Cubic Pt6GaSb from first principles

This crystal was derived from Pt6ZnSb (Fm-3m; itself a constructed crystal) by replacing Zn by Ga.

The geometry is from r2SCAN (our DFT code, 500 eV cutoff) under symmetry constraints. Values from the hybrid HSE06 (our DFT code), PBEsol (our DFT code) and the machine-learned potential PET-OMat-S follow a separate relaxation.

Computing times, on virtual CPUs of a shared AMD EPYC server
Method | k-points | One run
r2SCAN (our DFT code) | 9×9×9 | 36 s on 1 CPU
r2SCAN (VASP) | 9×9×9 | not given
PBEsol (our DFT code) | 9×9×9 | 27 s on 1 CPU
r2SCAN+SOC (our DFT code) | 9×9×9 | 75 s on 1 CPU
HSE06 (our DFT code) | 7×7×7 | 28 s on 8 CPUs
PET-OMat-S | n/a | under 1 s on 1 CPU
One run is the wall time to compute the 8-atom cell from scratch, at fixed geometry with those k-points, plus any analysis of its bands, orbitals and charges, which differs between methods.

A machine-learned potential finds that this structure, once disturbed, distorts and gains at least 12 meV per atom. HSE06 tends to make a metal's bands too wide and its moments too large, so a GGA is often nearer to measurement. The density of states is a broadened average over interpolated bands, and can be 20% or more from the value at the Fermi level itself.

The crystal is cubic (Fm-3m). Its primitive cell in POSCAR format:
Pt6GaSb
1.0
0 3.9792 3.9792
3.9792 0 3.9792
3.9792 3.9792 0
Ga Sb Pt
1 1 6
Direct
0 0 0
0.5 0.5 0.5
0.5 0 0
0.5 0 0.5
0 0.5 0.5
0 0.5 0
0.5 0.5 0
0 0 0.5

At 0 K, r2SCAN finds it unstable, with imaginary vibration at the zone centre (down to 54i cm⁻¹).

Property | Method and value
Formation energy (eV/atom) | r2SCAN gives −0.308, HSE06 gives −0.463, PBEsol gives −0.310, PET-OMat-S gives −0.302
Volume per atom (Å³) | r2SCAN gives 15.75, HSE06 gives 15.62, PBEsol gives 15.53, PET-OMat-S gives 16.14
Bulk modulus (GPa) | PBEsol gives 234, PET-OMat-S gives 195
Density of states at E_F (states/eV per atom) | r2SCAN gives 0.40, HSE06 gives 0.31, PBEsol gives 0.42
Shear modulus (GPa) | PBEsol gives 63, PET-OMat-S gives 44
Debye temperature from elasticity (K) | PBEsol gives 250, PET-OMat-S gives 211

It has no band gap in r2SCAN, and the states at the Fermi level are mainly Pt d. It has none in HSE06 either.